Relaxed structures from a DFT study of Ti on Si's site at the Si core of the basal 30° Shockley partial in SiC (P63mc)

They can include metastable forms and reference structures, such as a clean host or a free molecule. Learned potentials proposed many of the starting structures, and made any amorphous part.

The defect in the dipole's cell (C448Si447Ti, charge +2), relaxed in r2SCAN:
896
Lattice="19.1785 -20.1684 -0.681 18.2296 20.1684 0.7312 0 0 12.3107" pbc="T T T"
C 20.72 -0.31 0.027
Si 11.869 0.266 0.048
Si 17.144 0.312 0.038
Si 20.814 -2.201 0.141
C 15.397 -0.329 0.091
C 17.272 -17.956 0.186
Si 20.838 -17.332 0.191
C 20.888 -15.442 0.246
C 20.895 -5.352 0.244
Si 19.101 -4.729 0.231
C 19.052 -2.832 0.163
C 24.424 -2.792 0.199
Si 15.489 -2.218 0.196
Si 26.204 -2.168 0.211
C 15.554 -15.433 0.282
Si 19.117 -14.807 0.256
C 19.141 -12.913 0.288
C 24.502 -12.927 0.311
Si 15.588 -12.284 0.323
Si 20.926 -12.29 0.289
C 15.592 -10.403 0.324
C 20.931 -10.398 0.301
Si 17.369 -9.771 0.301
Si 22.712 -9.766 0.321
C 17.36 -7.879 0.284
C 22.704 -7.862 0.315
Si 15.581 -7.26 0.299
Si 20.915 -7.246 0.283
C 15.561 -5.375 0.273
Si 13.78 -4.755 0.313
Si 24.465 -4.703 0.279
C 13.742 -2.862 0.277
Si 10.25 -2.317 0.337
C 13.806 -12.902 0.364
C 10.256 -10.392 0.429
C 26.287 -10.404 0.381
Si 12.037 -9.772 0.376
Si 28.07 -9.772 0.446
C 12.033 -7.893 0.357
Si 10.253 -7.283 0.418
Si 26.278 -7.226 0.388
C 10.249 -5.413 0.422
C 26.271 -5.311 0.355
C 28.065 -7.852 0.471
Si 8.479 -4.783 0.496
C 8.487 -2.906 0.535
C 31.68 -5.352 0.591
Si 29.912 -4.707 0.554
Si 5.001 -2.221 0.649
Si 8.668 0.248 0.591
C 3.221 -2.844 0.663
C 30.02 -2.82 0.693
Si 31.787 -2.196 0.703
C 5.074 -0.327 0.747
C 31.86 -0.292 0.829
Si 3.327 0.313 0.774
Si 35.428 0.323 0.831
Si 30.143 0.39 0.887
C 3.426 2.203 0.87
Si 7.051 2.787 0.936
C 8.848 2.115 0.989
C 30.217 2.257 1.027
Si 33.751 2.851 0.956
C 7.09 4.685 0.994
Si 5.304 5.337 0.962
Si 7.112 7.857 1.038
Si 10.698 5.296 1.121
Si 32.026 5.382 1.067
C 10.69 7.212 1.122
Si 28.504 2.949 1.152
C 28.479 4.797 1.169
C 26.709 7.293 1.238
Si 12.473 7.852 1.204
Si 28.486 7.909 1.175
C 12.464 9.756 1.213
Si 24.926 10.402 1.23
C 24.929 12.28 1.224
Si 12.476 12.917 1.244
C 24.997 2.268 1.336
C 12.498 4.684 1.259
C 23.182 4.757 1.331
Si 16.076 5.35 1.33
Si 21.398 5.379 1.35
Si 26.705 5.424 1.251
C 16.053 7.246 1.285
C 21.384 7.266 1.314
Si 17.827 7.877 1.306
Si 23.151 7.901 1.289
C 17.819 9.766 1.293
C 23.15 9.777 1.268
Si 14.25 10.388 1.26
Si 19.597 10.4 1.294
C 14.255 12.291 1.279
C 19.605 12.293 1.3
Si 17.83 12.914 1.307
Si 23.159 12.91 1.27
C 17.855 14.805 1.336
C 23.175 14.792 1.3
Si 16.087 15.436 1.335
Si 21.412 15.432 1.335
C 14.342 2.19 1.426
C 19.707 2.216 1.437
Si 12.524 2.786 1.356
Si 17.914 2.839 1.433
Si 23.207 2.877 1.387
C 17.866 4.727 1.363
C 16.138 17.334 1.396
Si 17.93 17.963 1.413
Si 19.805 0.323 1.546
Si 25.088 0.395 1.485
C 18.004 19.859 1.491
C 18.062 -0.321 1.581
C 23.376 -0.293 1.554
Si 14.451 0.299 1.604
C 19.932 -17.959 1.716
Si 18.173 -17.326 1.734
C 16.393 -2.846 1.734
C 21.729 -2.819 1.702
Si 18.146 -2.21 1.69
Si 23.494 -2.187 1.703
C 12.664 -0.351 1.696
C 18.216 -15.438 1.789
Si 16.452 -14.801 1.821
Si 21.795 -14.815 1.794
C 21.818 -12.916 1.826
Si 18.254 -12.288 1.832
Si 23.606 -12.297 1.848
C 18.259 -10.401 1.838
Si 20.038 -9.769 1.836
C 14.693 -7.881 1.847
C 20.029 -7.872 1.823
Si 18.245 -7.253 1.816
C 18.224 -5.364 1.781
C 23.577 -5.336 1.818
Si 16.438 -4.739 1.794
Si 21.776 -4.72 1.777
C 27.203 -2.74 1.811
Si 12.827 -2.233 1.809
C 16.471 -12.912 1.853
Si 12.925 -12.272 1.913
C 12.926 -10.399 1.906
C 23.608 -10.398 1.866
Si 14.702 -9.769 1.866
Si 25.391 -9.767 1.911
C 25.384 -7.853 1.917
Si 12.912 -7.264 1.884
Si 23.593 -7.237 1.858
C 12.893 -5.379 1.868
Si 11.113 -4.757 1.944
Si 27.186 -4.683 1.898
Si 9.364 -9.771 1.976
C 9.362 -7.899 1.963
Si 7.59 -7.274 2.023
Si 28.966 -7.234 2.03
C 7.598 -5.4 2.045
C 28.972 -5.322 2.045
C 11.067 -2.832 1.951
Si 5.84 -4.749 2.105
Si 7.666 -2.258 2.117
Si 29.039 -2.181 2.135
Si 32.592 -4.723 2.156
C 5.877 -2.856 2.162
C 32.659 -2.821 2.234
Si 2.353 -2.208 2.213
C 7.827 -0.367 2.195
Si 34.451 -2.202 2.266
C 2.421 -0.313 2.29
Si 0.671 0.32 2.312
Si 6.027 0.287 2.276
C 29.16 -0.268 2.367
C 34.517 -0.304 2.357
Si 32.768 0.339 2.387
C 6.126 2.175 2.443
Si 4.346 2.819 2.427
C 32.848 2.224 2.491
C 4.395 4.713 2.485
Si 9.781 2.727 2.619
Si 31.112 2.882 2.566
C 9.792 4.646 2.624
C 31.127 4.757 2.613
Si 8.002 5.307 2.557
C 8.008 7.221 2.582
C 27.593 2.337 2.715
Si 29.373 5.42 2.695
C 29.374 7.29 2.703
Si 9.793 7.847 2.65
C 9.787 9.756 2.676
Si 11.57 10.389 2.743
Si 27.607 0.543 2.763
C 25.824 4.793 2.811
Si 13.395 5.329 2.8
C 13.376 7.232 2.759
C 24.043 7.283 2.827
Si 15.154 7.866 2.811
Si 20.491 7.888 2.85
Si 25.815 7.909 2.782
C 15.144 9.76 2.806
C 20.486 9.771 2.832
C 25.815 9.777 2.761
Si 16.926 10.394 2.829
Si 22.261 10.405 2.812
C 11.569 12.301 2.768
C 16.933 12.291 2.841
C 22.269 12.291 2.812
Si 15.156 12.913 2.828
Si 20.497 12.916 2.839
C 11.608 2.136 2.898
C 22.355 2.232 2.944
Si 25.819 2.937 2.854
C 15.192 4.714 2.87
C 20.527 4.737 2.901
Si 18.742 5.363 2.895
Si 24.045 5.406 2.856
C 18.721 7.256 2.853
C 15.182 14.808 2.858
C 20.519 14.802 2.869
Si 18.753 15.436 2.885
C 18.798 17.33 2.942
C 17.039 2.206 2.981
Si 15.238 2.825 2.954
Si 20.569 2.852 2.963
C 15.405 -0.334 3.135
C 20.704 -0.311 3.102
C 26.039 -0.268 3.076
Si 17.148 0.311 3.094
Si 22.442 0.34 3.066
C 19.048 -2.834 3.243
Si 20.807 -2.201 3.22
C 17.272 -17.955 3.263
Si 20.84 -17.332 3.267
C 20.889 -15.442 3.323
Si 19.117 -14.807 3.333
C 15.562 -5.376 3.347
C 20.892 -5.354 3.321
Si 19.099 -4.73 3.309
C 13.742 -2.867 3.334
C 24.443 -2.794 3.269
Si 15.489 -2.222 3.26
Si 26.227 -2.167 3.301
Si 11.792 0.255 3.297
C 15.554 -15.432 3.359
C 13.806 -12.901 3.441
C 19.141 -12.913 3.366
C 24.499 -12.925 3.389
Si 15.588 -12.284 3.399
Si 20.926 -12.291 3.366
C 15.592 -10.403 3.399
C 20.931 -10.399 3.378
Si 17.369 -9.771 3.378
Si 22.712 -9.768 3.399
C 12.033 -7.892 3.434
C 17.361 -7.879 3.36
C 22.702 -7.864 3.393
Si 15.581 -7.26 3.376
Si 20.914 -7.248 3.361
C 26.278 -5.306 3.431
Si 13.781 -4.757 3.385
Si 24.47 -4.704 3.356
C 10.257 -10.39 3.506
C 26.287 -10.406 3.459
Si 12.037 -9.771 3.452
Si 28.07 -9.775 3.525
C 28.065 -7.858 3.549
Si 10.253 -7.284 3.486
Si 26.281 -7.224 3.465
C 10.248 -5.416 3.492
Si 8.477 -4.789 3.585
Si 29.892 -4.701 3.616
C 8.475 -2.917 3.646
Si 10.229 -2.316 3.598
C 31.67 -5.343 3.667
C 3.223 -2.844 3.735
C 29.926 -2.786 3.687
Si 5.003 -2.221 3.718
Si 31.751 -2.193 3.763
C 5.084 -0.327 3.79
Si 3.332 0.312 3.831
Si 8.595 0.263 3.841
C 31.835 -0.29 3.903
Si 35.427 0.325 3.907
C 3.429 2.202 3.945
Si 30.107 0.383 3.999
Si 7.037 2.802 4.021
Si 33.749 2.853 4.033
Si 5.301 5.341 4.04
C 8.813 2.139 4.085
C 30.2 2.255 4.101
C 7.083 4.695 4.073
Si 32.025 5.384 4.146
Si 7.111 7.856 4.116
C 10.219 -0.506 4.161
C 28.48 4.805 4.245
Si 10.7 5.296 4.195
C 10.691 7.212 4.198
Si 28.481 2.952 4.253
C 12.504 4.689 4.33
Si 26.705 5.427 4.331
C 26.708 7.297 4.315
Si 12.473 7.851 4.282
Si 28.486 7.911 4.252
C 12.465 9.754 4.291
C 23.15 9.778 4.346
Si 14.249 10.389 4.338
Si 24.926 10.403 4.307
C 24.93 12.282 4.301
Si 12.472 12.922 4.321
Si 23.159 12.911 4.346
C 24.987 2.259 4.413
Si 12.537 2.796 4.427
C 17.865 4.726 4.441
C 23.179 4.756 4.41
Si 16.074 5.349 4.408
Si 21.398 5.379 4.427
C 16.052 7.246 4.362
C 21.384 7.267 4.391
Si 17.826 7.877 4.384
Si 23.151 7.902 4.367
C 17.818 9.766 4.371
Si 19.596 10.4 4.372
C 14.252 12.294 4.356
C 19.604 12.293 4.378
Si 17.83 12.915 4.385
C 17.856 14.805 4.415
C 23.176 14.792 4.373
Si 16.088 15.437 4.413
Si 21.413 15.432 4.411
C 14.359 2.192 4.498
C 19.704 2.216 4.517
Si 17.911 2.837 4.512
Si 23.208 2.875 4.464
C 16.142 17.334 4.475
Si 17.932 17.964 4.492
C 23.346 -0.295 4.612
Si 19.793 0.321 4.624
Si 25.066 0.373 4.563
C 18.002 19.86 4.569
C 18.043 -0.32 4.661
Si 14.537 0.298 4.666
C 19.935 -17.96 4.793
Si 18.174 -17.327 4.811
C 16.381 -2.842 4.813
C 21.727 -2.823 4.774
Si 18.137 -2.21 4.767
Si 23.492 -2.185 4.772
C 12.849 -0.366 4.753
C 18.217 -15.439 4.867
Si 16.452 -14.801 4.898
Si 21.791 -14.812 4.872
C 16.47 -12.91 4.93
C 21.817 -12.914 4.904
Si 18.254 -12.288 4.91
Si 23.606 -12.297 4.926
C 18.258 -10.401 4.916
C 23.608 -10.399 4.944
Si 14.708 -9.774 4.944
Si 20.037 -9.77 4.914
C 14.705 -7.893 4.924
C 20.027 -7.873 4.901
Si 18.243 -7.253 4.894
Si 23.593 -7.239 4.934
C 12.927 -5.418 4.945
C 18.219 -5.364 4.859
C 23.577 -5.339 4.892
Si 16.432 -4.737 4.872
Si 21.775 -4.723 4.853
C 27.19 -2.739 4.899
Si 12.873 -2.26 4.883
Si 12.926 -12.268 4.99
C 12.928 -10.395 4.984
Si 25.392 -9.767 4.988
C 9.365 -7.891 5.041
C 25.385 -7.852 4.993
Si 12.93 -7.284 4.961
Si 11.153 -4.836 5.019
Si 27.184 -4.675 4.98
C 11.168 -3.008 5.021
Si 9.366 -9.767 5.055
Si 7.588 -7.276 5.102
Si 28.965 -7.233 5.105
C 7.591 -5.405 5.126
C 28.971 -5.321 5.119
Si 5.83 -4.755 5.183
Si 32.586 -4.724 5.229
C 5.845 -2.869 5.242
Si 7.603 -2.25 5.199
Si 29.015 -2.157 5.21
C 32.635 -2.823 5.293
Si 2.361 -2.208 5.29
Si 34.44 -2.202 5.334
C 7.616 -0.357 5.295
C 2.439 -0.313 5.366
C 34.518 -0.305 5.426
Si 0.68 0.319 5.387
Si 5.93 0.303 5.367
C 29.144 -0.256 5.483
Si 32.771 0.337 5.458
C 6.102 2.189 5.523
Si 4.335 2.831 5.507
C 32.847 2.223 5.564
Si 31.106 2.876 5.64
C 4.388 4.72 5.563
Si 8.003 5.308 5.634
Si 9.8 2.74 5.687
C 9.798 4.653 5.701
C 31.126 4.756 5.689
C 8.008 7.221 5.66
Si 9.793 7.845 5.728
C 27.585 2.375 5.786
Si 29.375 5.429 5.768
C 13.374 7.229 5.838
C 29.376 7.297 5.778
C 9.787 9.754 5.754
C 25.816 9.781 5.839
Si 11.57 10.389 5.82
C 11.569 12.301 5.845
C 10.245 -0.515 5.9
Si 25.828 2.939 5.918
C 25.819 4.8 5.887
Si 13.393 5.325 5.881
Si 24.045 5.408 5.932
C 18.722 7.256 5.93
C 24.042 7.286 5.904
Si 15.153 7.865 5.889
Si 20.492 7.888 5.928
Si 25.815 7.911 5.86
C 15.144 9.76 5.883
C 20.487 9.772 5.909
Si 16.925 10.394 5.907
Si 22.262 10.406 5.89
C 16.932 12.292 5.918
C 22.27 12.292 5.889
Si 15.154 12.914 5.905
Si 20.497 12.916 5.917
C 15.179 14.809 5.934
C 20.521 14.803 5.946
C 11.639 2.155 5.957
C 22.357 2.23 6.023
Si 15.234 2.823 6.035
Si 20.571 2.851 6.041
C 15.19 4.713 5.951
C 20.528 4.737 5.978
Si 18.742 5.363 5.972
Si 18.755 15.436 5.962
C 18.804 17.331 6.019
C 25.943 -0.287 6.084
Si 22.441 0.337 6.137
Si 27.579 0.557 6.14
C 17.037 2.206 6.064
C 15.398 -0.33 6.247
C 20.703 -0.313 6.179
Si 11.869 0.266 6.204
Si 17.145 0.312 6.194
C 17.271 -17.956 6.338
Si 20.838 -17.332 6.346
C 19.045 -2.835 6.316
C 24.422 -2.804 6.343
Si 20.804 -2.203 6.292
C 15.553 -15.433 6.436
C 20.888 -15.442 6.401
Si 19.117 -14.808 6.411
C 19.14 -12.913 6.444
Si 20.926 -12.291 6.444
C 17.361 -7.879 6.44
Si 20.914 -7.248 6.438
C 15.561 -5.375 6.428
C 20.891 -5.356 6.397
Si 19.098 -4.731 6.385
Si 24.464 -4.707 6.431
C 13.742 -2.862 6.433
Si 15.489 -2.219 6.351
Si 26.195 -2.153 6.358
C 13.805 -12.901 6.519
C 24.501 -12.928 6.467
Si 15.587 -12.284 6.479
C 15.592 -10.403 6.48
C 20.93 -10.399 6.456
C 26.287 -10.407 6.536
Si 12.037 -9.771 6.532
Si 17.369 -9.771 6.456
Si 22.711 -9.768 6.476
C 12.033 -7.892 6.512
C 22.702 -7.865 6.469
Si 15.581 -7.26 6.454
Si 26.28 -7.224 6.542
C 26.274 -5.306 6.507
Si 13.78 -4.755 6.468
Si 10.25 -2.317 6.493
C 10.257 -10.39 6.584
Si 28.069 -9.775 6.602
C 28.064 -7.86 6.624
Si 10.253 -7.283 6.574
C 10.249 -5.413 6.578
C 31.672 -5.347 6.744
Si 8.479 -4.783 6.651
Si 29.894 -4.706 6.685
C 8.487 -2.906 6.691
C 29.933 -2.798 6.732
Si 8.668 0.248 6.747
C 3.222 -2.844 6.819
Si 5.001 -2.221 6.804
Si 31.757 -2.195 6.834
C 5.074 -0.327 6.902
Si 3.327 0.313 6.929
C 31.875 -0.296 6.976
Si 35.426 0.323 6.981
Si 30.149 0.353 7.049
C 3.426 2.203 7.026
C 8.848 2.115 7.144
Si 7.051 2.787 7.092
Si 33.749 2.851 7.108
C 7.09 4.685 7.149
Si 5.304 5.336 7.117
C 30.202 2.246 7.174
Si 32.024 5.384 7.221
Si 7.112 7.856 7.193
Si 28.486 2.981 7.302
C 28.49 4.828 7.322
Si 10.698 5.295 7.277
C 10.69 7.212 7.278
Si 28.487 7.91 7.33
C 12.498 4.684 7.415
Si 26.709 5.429 7.403
C 16.053 7.246 7.44
C 26.708 7.299 7.392
Si 12.473 7.851 7.36
Si 23.151 7.902 7.445
C 12.465 9.754 7.369
C 17.819 9.766 7.448
C 23.15 9.777 7.424
Si 14.249 10.388 7.415
Si 19.597 10.4 7.449
Si 24.926 10.403 7.386
C 14.253 12.292 7.434
C 24.929 12.281 7.38
Si 12.473 12.92 7.398
Si 23.159 12.91 7.426
C 24.998 2.253 7.488
Si 12.524 2.786 7.511
Si 23.216 2.871 7.541
C 17.866 4.726 7.519
C 23.182 4.754 7.487
Si 16.076 5.35 7.486
Si 21.4 5.377 7.505
C 21.384 7.265 7.469
Si 17.827 7.877 7.462
C 19.604 12.293 7.455
Si 17.829 12.915 7.462
C 17.855 14.805 7.491
C 23.175 14.792 7.456
Si 16.086 15.437 7.488
Si 21.413 15.432 7.491
C 16.137 17.335 7.545
Si 25.061 0.359 7.621
C 14.342 2.19 7.582
C 19.708 2.216 7.595
Si 17.915 2.838 7.59
Si 17.93 17.964 7.565
C 18.002 19.86 7.642
C 18.062 -0.322 7.74
C 23.341 -0.299 7.702
Si 19.805 0.322 7.704
C 21.715 -2.825 7.849
Si 18.146 -2.211 7.846
Si 23.475 -2.19 7.841
Si 14.452 0.299 7.76
C 19.932 -17.959 7.87
Si 18.172 -17.327 7.888
C 18.216 -15.439 7.944
Si 21.794 -14.816 7.949
C 18.223 -5.365 7.937
Si 16.438 -4.739 7.949
Si 21.771 -4.723 7.929
C 16.393 -2.846 7.89
C 12.665 -0.351 7.852
Si 16.451 -14.802 7.975
C 16.47 -12.912 8.008
C 21.818 -12.917 7.981
Si 18.253 -12.289 7.988
Si 23.606 -12.297 8.003
C 18.259 -10.401 7.994
C 23.607 -10.399 8.022
Si 14.703 -9.769 8.022
Si 20.038 -9.769 7.992
C 14.694 -7.88 8.002
C 20.029 -7.872 7.979
Si 12.913 -7.264 8.039
Si 18.245 -7.253 7.972
Si 23.591 -7.24 8.012
C 12.894 -5.379 8.024
C 23.572 -5.341 7.969
Si 27.183 -4.671 8.049
C 27.191 -2.726 7.965
Si 12.828 -2.233 7.964
Si 12.926 -12.269 8.069
C 12.927 -10.397 8.062
Si 9.364 -9.772 8.132
Si 25.391 -9.769 8.064
C 9.363 -7.899 8.118
C 25.383 -7.856 8.068
Si 11.113 -4.757 8.1
C 11.068 -2.832 8.107
Si 7.59 -7.274 8.179
Si 28.964 -7.237 8.179
C 7.598 -5.401 8.201
C 28.969 -5.328 8.188
Si 5.84 -4.749 8.26
Si 32.589 -4.727 8.306
C 5.877 -2.856 8.318
Si 7.666 -2.258 8.272
Si 29.041 -2.175 8.265
C 32.648 -2.826 8.366
Si 2.352 -2.208 8.368
Si 34.447 -2.202 8.41
C 7.827 -0.367 8.35
C 2.419 -0.313 8.445
Si 6.027 0.287 8.431
C 34.528 -0.306 8.508
Si 0.669 0.32 8.466
Si 32.781 0.333 8.537
Si 27.638 0.547 8.522
C 29.274 -0.299 8.59
C 6.126 2.175 8.598
C 32.851 2.221 8.641
Si 4.346 2.819 8.582
C 4.395 4.713 8.64
Si 31.11 2.874 8.707
Si 8.002 5.307 8.713
C 8.008 7.221 8.738
Si 9.781 2.727 8.774
C 9.792 4.646 8.78
C 31.128 4.755 8.766
Si 29.377 5.427 8.848
Si 9.793 7.847 8.806
C 9.786 9.756 8.832
C 27.622 2.367 8.867
C 13.376 7.232 8.915
C 29.376 7.296 8.862
Si 25.816 7.909 8.937
C 25.816 9.777 8.917
Si 11.57 10.388 8.897
C 11.569 12.299 8.922
Si 25.852 2.93 8.988
C 15.192 4.714 9.025
C 25.829 4.793 8.961
Si 13.395 5.329 8.956
Si 24.051 5.403 9.007
C 18.722 7.256 9.008
C 24.044 7.283 8.981
Si 15.154 7.865 8.966
Si 20.492 7.887 9.005
C 15.145 9.759 8.961
C 20.486 9.771 8.987
Si 16.926 10.394 8.984
Si 22.261 10.405 8.967
C 16.933 12.291 8.996
C 22.268 12.291 8.967
Si 15.156 12.912 8.982
Si 20.497 12.916 8.994
C 15.182 14.807 9.012
C 20.518 14.802 9.024
Si 18.753 15.436 9.04
C 11.608 2.136 9.053
C 17.039 2.206 9.138
C 22.361 2.23 9.101
Si 15.238 2.824 9.109
Si 20.573 2.85 9.119
C 20.529 4.736 9.056
Si 18.743 5.363 9.05
C 18.797 17.33 9.096
C 26.06 -0.251 9.187
Si 22.451 0.339 9.222
C 15.406 -0.334 9.292
C 20.711 -0.312 9.267
Si 17.15 0.311 9.252
C 17.272 -17.957 9.418
Si 20.839 -17.333 9.422
C 19.049 -2.833 9.399
C 24.409 -2.793 9.4
Si 15.49 -2.222 9.417
Si 20.809 -2.202 9.374
Si 26.181 -2.148 9.417
C 15.554 -15.434 9.514
C 20.888 -15.443 9.478
Si 19.117 -14.808 9.489
C 19.141 -12.914 9.521
C 24.499 -12.924 9.544
Si 20.926 -12.291 9.522
C 20.931 -10.399 9.534
Si 17.369 -9.771 9.533
C 17.361 -7.879 9.516
C 22.703 -7.864 9.549
Si 15.581 -7.26 9.532
Si 20.914 -7.247 9.517
C 15.562 -5.376 9.503
C 20.893 -5.354 9.478
Si 13.781 -4.757 9.541
Si 19.099 -4.73 9.465
Si 24.462 -4.701 9.501
C 13.743 -2.867 9.49
Si 11.792 0.255 9.452
C 13.806 -12.902 9.597
Si 15.588 -12.284 9.555
C 15.592 -10.403 9.554
C 26.287 -10.404 9.614
Si 12.037 -9.772 9.608
Si 22.712 -9.767 9.554
C 12.033 -7.893 9.59
Si 10.253 -7.285 9.642
Si 26.277 -7.228 9.614
C 10.248 -5.416 9.648
C 26.267 -5.317 9.571
C 10.257 -10.391 9.663
Si 28.07 -9.772 9.681
C 28.065 -7.852 9.705
Si 8.477 -4.789 9.74
Si 29.908 -4.731 9.744
C 29.992 -2.855 9.738
C 31.682 -5.361 9.822
C 8.475 -2.917 9.801
Si 10.229 -2.316 9.754
C 3.221 -2.844 9.89
Si 5.002 -2.221 9.873
Si 31.777 -2.195 9.913
C 5.083 -0.327 9.945
Si 3.331 0.312 9.986
Si 8.595 0.263 9.996
C 31.884 -0.298 10.066
Si 35.429 0.322 10.063
Si 30.159 0.358 10.111
C 3.428 2.202 10.1
C 8.813 2.139 10.24
Si 7.037 2.802 10.177
Si 33.75 2.85 10.186
C 7.083 4.695 10.229
Si 5.301 5.342 10.195
C 10.219 -0.506 10.316
C 30.222 2.244 10.251
Si 32.025 5.382 10.298
Si 7.112 7.857 10.271
Si 28.507 2.947 10.366
C 28.488 4.803 10.405
Si 10.7 5.296 10.351
C 10.691 7.212 10.354
Si 12.473 7.851 10.438
Si 28.487 7.91 10.41
C 12.465 9.755 10.447
C 12.504 4.689 10.486
Si 26.711 5.422 10.479
C 16.053 7.245 10.518
C 21.385 7.266 10.547
C 26.71 7.293 10.47
Si 17.827 7.877 10.539
Si 23.152 7.901 10.521
C 17.818 9.765 10.526
C 23.15 9.777 10.501
Si 14.251 10.386 10.493
Si 19.596 10.4 10.527
Si 24.926 10.403 10.463
C 14.256 12.288 10.512
C 19.605 12.293 10.533
C 24.93 12.282 10.456
Si 12.478 12.913 10.476
Si 17.83 12.914 10.54
Si 23.159 12.911 10.501
C 23.175 14.792 10.528
C 25.004 2.269 10.562
Si 12.537 2.796 10.582
Si 23.216 2.875 10.616
C 17.865 4.725 10.597
C 23.184 4.755 10.564
Si 16.074 5.349 10.564
Si 21.4 5.378 10.582
C 17.855 14.805 10.57
Si 16.087 15.436 10.566
Si 21.412 15.432 10.566
C 16.137 17.334 10.626
Si 17.93 17.963 10.645
Si 25.113 0.395 10.675
C 14.358 2.192 10.653
C 19.706 2.215 10.672
Si 17.913 2.836 10.668
C 18.003 19.859 10.725
C 18.047 -0.319 10.82
C 23.392 -0.292 10.783
Si 14.537 0.298 10.822
Si 19.799 0.322 10.784
C 19.935 -17.96 10.949
C 21.732 -2.819 10.932
Si 18.14 -2.209 10.925
Si 23.499 -2.187 10.923
C 12.848 -0.366 10.908
Si 18.174 -17.328 10.967
C 18.217 -15.439 11.022
Si 21.791 -14.812 11.028
Si 18.244 -7.253 11.05
C 18.221 -5.363 11.015
C 23.579 -5.334 11.048
Si 16.433 -4.737 11.028
Si 21.777 -4.72 11.008
C 16.383 -2.842 10.969
C 27.041 -2.777 10.999
Si 12.873 -2.26 11.038
Si 16.452 -14.802 11.053
C 16.47 -12.911 11.086
C 21.817 -12.914 11.059
Si 12.926 -12.271 11.147
Si 18.254 -12.288 11.065
Si 23.606 -12.297 11.082
C 12.927 -10.398 11.14
C 18.258 -10.401 11.071
C 23.608 -10.398 11.1
Si 14.707 -9.775 11.099
Si 20.037 -9.769 11.07
Si 25.391 -9.767 11.143
C 14.704 -7.894 11.08
C 20.028 -7.872 11.057
C 25.385 -7.852 11.148
Si 12.929 -7.284 11.117
Si 23.594 -7.236 11.09
C 12.927 -5.419 11.101
Si 27.143 -4.682 11.119
Si 9.365 -9.768 11.21
C 9.365 -7.891 11.197
Si 11.153 -4.836 11.174
C 11.168 -3.008 11.176
Si 7.588 -7.276 11.257
Si 28.962 -7.222 11.263
C 7.59 -5.405 11.281
C 28.966 -5.283 11.275
Si 5.83 -4.755 11.338
Si 32.591 -4.729 11.385
C 5.844 -2.869 11.397
Si 7.603 -2.25 11.354
Ti 28.994 -2.26 11.353
Si 2.359 -2.209 11.446
C 32.644 -2.828 11.454
Si 34.446 -2.204 11.492
C 7.615 -0.357 11.45
C 2.439 -0.313 11.522
Si 0.679 0.318 11.544
Si 5.93 0.303 11.522
C 34.527 -0.307 11.591
C 29.213 -0.216 11.636
Si 32.784 0.333 11.617
C 6.102 2.189 11.678
C 32.854 2.22 11.722
Si 4.335 2.831 11.662
C 4.388 4.721 11.718
Si 9.8 2.74 11.842
Si 31.117 2.876 11.786
C 31.129 4.754 11.845
Si 8.003 5.309 11.79
C 8.008 7.222 11.815
Si 27.628 0.546 11.924
C 27.597 2.342 11.938
C 9.797 4.653 11.857
Si 29.375 5.42 11.924
C 29.375 7.29 11.939
Si 9.793 7.846 11.884
C 9.787 9.756 11.909
C 25.826 4.794 12.042
Si 13.393 5.325 12.036
C 13.374 7.23 11.994
Si 15.154 7.864 12.044
Si 25.817 7.909 12.014
C 15.144 9.758 12.039
C 25.817 9.778 11.994
Si 11.568 10.391 11.976
Si 22.262 10.405 12.045
C 11.566 12.306 12.001
C 22.27 12.292 12.045
C 10.245 -0.515 12.055
C 11.639 2.155 12.112
Si 25.826 2.939 12.075
C 15.19 4.713 12.106
C 20.53 4.736 12.133
Si 18.743 5.363 12.127
Si 24.047 5.406 12.086
C 18.722 7.256 12.086
C 24.044 7.284 12.059
Si 20.492 7.888 12.082
C 20.487 9.771 12.065
Si 16.926 10.393 12.062
C 16.933 12.291 12.074
Si 15.157 12.912 12.06
Si 20.497 12.916 12.072
C 15.183 14.806 12.09
C 20.52 14.803 12.101
Si 18.754 15.436 12.118
C 17.036 2.207 12.219
C 22.364 2.231 12.176
Si 15.234 2.824 12.19
Si 20.573 2.851 12.195
C 18.801 17.331 12.174
C 26.062 -0.26 12.315
Si 22.463 0.341 12.296
